Relaxed structures: K on CdZnTe2(110)

The contact is strained to fit the semiconductor's face, in one or more orientations, and the learned potential PET-MAD chose the terminations. DFT then relaxed each cell, with the semiconductor's middle held.

A periodic cell with two interfaces (Cd18K16Te43Zn19), relaxed in r2SCAN:
96
Lattice="4.4678 6.3763 0 -8.9355 6.3763 0 -1.8809 5.6516 38.9008" pbc="T T T"
Zn -4.468 6.376 1.117
Zn 0 6.376 1.117
Te -6.702 7.841 1.117
Te -2.234 7.841 1.117
Te 2.234 7.841 1.117
Zn -4.468 12.753 1.117
Cd -2.234 3.188 3.351
Te -4.468 4.912 3.351
Te 0 4.912 3.351
Cd -6.702 9.565 3.351
Cd -2.234 9.564 3.351
Te -4.468 11.288 3.351
Zn -4.468 6.376 5.585
Zn 0 6.376 5.585
Te -6.702 7.841 5.585
Te -2.234 7.841 5.585
Te 2.234 7.841 5.585
Zn -4.468 12.753 5.585
Te 0.001 4.88 7.747
Te -4.451 4.915 7.769
Cd -6.677 9.558 7.837
Cd -2.207 9.556 7.849
Te -4.442 11.297 7.809
Cd -2.236 3.114 7.908
Zn -4.47 6.466 9.924
Te -2.126 7.77 10.042
Zn -4.458 12.773 10.06
Zn 0.043 6.076 10.184
Te 2.254 7.879 10.242
Te -6.745 7.955 10.17
Cd -7.44 10.56 11.638
Cd -1.495 3.967 11.733
Te -4.241 4.919 12.03
Cd -2.06 9.615 12.202
Te -4.596 11.27 12.223
K -4.986 7.999 13.247
Te -0.124 3.189 14.265
Te -1.559 7.922 14.478
K 0.998 10.349 15.13
K -3.546 12.78 15.274
K 1.502 6.11 15.383
Zn -2.705 9.605 16.046
Te -5.26 9.529 16.205
Zn -0.231 3.394 16.922
Te -1.309 11.055 17.664
K -2.953 7.057 17.815
Te -5.417 13.938 18.01
Te -0.126 5.284 18.654
K -6.646 7.717 18.725
K -5.612 10.94 19.169
K 1.327 9.691 19.279
Te -4.058 8.159 20.914
K -1.972 11.001 21.237
K -1.007 6.67 21.805
K -5.227 14.495 21.997
Te 0.987 10.41 22.69
Zn -4.282 6.705 23.172
K -5.362 9.943 23.485
Te -2.416 13.271 23.936
Te -7.334 12.793 24.348
Zn 0.103 8.664 24.559
Te -2.551 7.92 24.959
K -1.197 4.335 25.232
K -4.313 11.856 26.367
Cd 0.194 9.966 26.835
K -5.176 7.26 27.006
K 0.212 6.767 27.609
Te -6.418 10.579 28.827
Te 2.468 10.686 28.778
Te -1.877 10.816 28.765
Cd -4.294 15.606 29.494
Cd -4.037 9.429 29.672
Te 0.351 7.285 30.955
Zn -1.698 5.646 31.091
Te -4.042 7.087 31.083
Zn -1.826 12.025 31.1
Te -4.154 13.412 31.111
Zn -6.529 12.083 31.151
Cd -4.115 8.84 33.316
Cd 0.353 8.84 33.316
Te -6.349 10.563 33.316
Te -1.881 10.563 33.316
Cd -4.115 15.216 33.316
Te -6.349 16.94 33.316
Zn -1.881 5.652 35.55
Te -4.115 7.116 35.55
Zn -6.349 12.028 35.55
Zn -1.881 12.028 35.55
Te -8.582 13.492 35.55
Te -4.115 13.493 35.55
Cd -4.115 8.84 37.784
Cd 0.353 8.84 37.784
Te -6.349 10.563 37.784
Te -1.881 10.563 37.784
Cd -4.115 15.216 37.784
Te -6.349 16.94 37.784

A periodic cell with two interfaces (Cd20K24Te50Zn22), relaxed in r2SCAN:
116
Lattice="8.9355 0 0 0 12.7527 0 -1.6158 1.2201 36.4874" pbc="T T T"
Te 2.234 1.464 1.117
Te 6.702 1.464 1.117
Zn 0 6.376 1.117
Zn 4.468 6.376 1.117
Te 2.234 7.841 1.117
Te 6.702 7.841 1.117
Zn 0 12.753 1.117
Zn 4.468 12.753 1.117
Cd 2.234 3.188 3.351
Cd 6.702 3.188 3.351
Te 0 4.912 3.351
Te 4.468 4.912 3.351
Cd 2.234 9.565 3.351
Cd 6.702 9.565 3.351
Te 0 11.288 3.351
Te 4.468 11.288 3.351
Te 2.234 1.464 5.585
Te 6.702 1.464 5.585
Zn 0 6.376 5.585
Zn 4.468 6.376 5.585
Te 2.234 7.841 5.585
Te 6.702 7.841 5.585
Zn 0 12.753 5.585
Zn 4.468 12.753 5.585
Te 0.021 4.867 7.744
Te 4.495 4.923 7.716
Cd 2.304 3.173 7.826
Cd 6.685 3.178 7.844
Cd 6.775 9.538 7.833
Cd 2.106 9.593 7.764
Te 4.462 11.332 7.905
Te -0.028 11.371 7.897
Zn 4.638 0.789 9.424
Zn -0.046 6.802 9.452
Zn 4.417 6.176 10.049
Te 6.915 1.629 10.146
Te 6.621 7.789 10.234
Te 2.171 7.932 10.156
Te 2.543 1.961 10.343
K 2.112 11.387 10.919
K 6.872 11.117 11.146
Cd 3.542 4.523 11.768
K 0.048 2.435 12.675
K 5.102 1.838 13.078
K 4.127 7.883 13.085
K 0.202 6.423 13.259
Te 0.136 11.85 13.63
Te 4.598 11.245 14.103
Te 2.602 3.935 14.386
Zn 2.133 10.586 14.569
Te 7.05 3.671 15.524
K 7.541 9.726 15.644
Te 1.833 8.357 15.899
K 0.658 1.397 16.079
K 4.584 5.854 16.477
K 4.721 1.355 16.564
K 0.669 5.325 16.956
K 4.017 10.541 17.63
K 7.055 3.086 19.198
K -0.666 11.661 19.403
K 1.897 8.232 19.884
K 7.042 7.528 19.97
Te 5.091 12.941 19.984
Te 0.565 5.203 20.346
K 2.685 2.555 20.672
K 5.258 10.092 22.027
Te -0.218 9.956 22.37
K 7.223 13.324 22.864
K 2.851 5.479 23.035
K 7.447 5.217 23.124
K 2.328 12.384 23.082
Te 0.726 2.778 23.916
Te 4.975 2.924 23.857
K 1.229 8.439 25.036
Cd 4.121 10.01 25.567
Zn 4.902 1.179 25.738
K 7.266 9.491 25.752
Zn 0.524 1.154 25.873
Cd 0.775 4.399 26.347
Cd 5.232 4.433 26.278
Te 7.168 12.719 26.446
Te 2.996 6.106 26.515
Te 7.468 6.14 26.459
Te 2.751 12.62 26.574
Te 5.094 9.139 28.547
Te 0.636 9.168 28.525
Te 5.078 2.757 28.624
Te 0.588 2.704 28.651
Zn 2.85 7.667 28.712
Zn 7.371 7.655 28.738
Zn 2.848 1.311 28.809
Zn 7.261 1.256 28.766
Cd 0.618 4.408 30.903
Cd 5.086 4.408 30.903
Te 2.852 6.132 30.903
Te 7.32 6.132 30.903
Cd 0.618 10.785 30.903
Cd 5.086 10.785 30.903
Te 2.852 12.508 30.903
Te 7.32 12.508 30.903
Zn 2.852 1.22 33.137
Zn 7.32 1.22 33.137
Te 0.618 2.685 33.137
Te 5.086 2.685 33.137
Zn 2.852 7.596 33.137
Zn 7.32 7.596 33.137
Te 0.618 9.061 33.137
Te 5.086 9.061 33.137
Cd 0.618 4.408 35.371
Cd 5.086 4.408 35.371
Te 2.852 6.132 35.371
Te 7.32 6.132 35.371
Cd 0.618 10.785 35.371
Cd 5.086 10.785 35.371
Te 2.852 12.508 35.371
Te 7.32 12.508 35.371
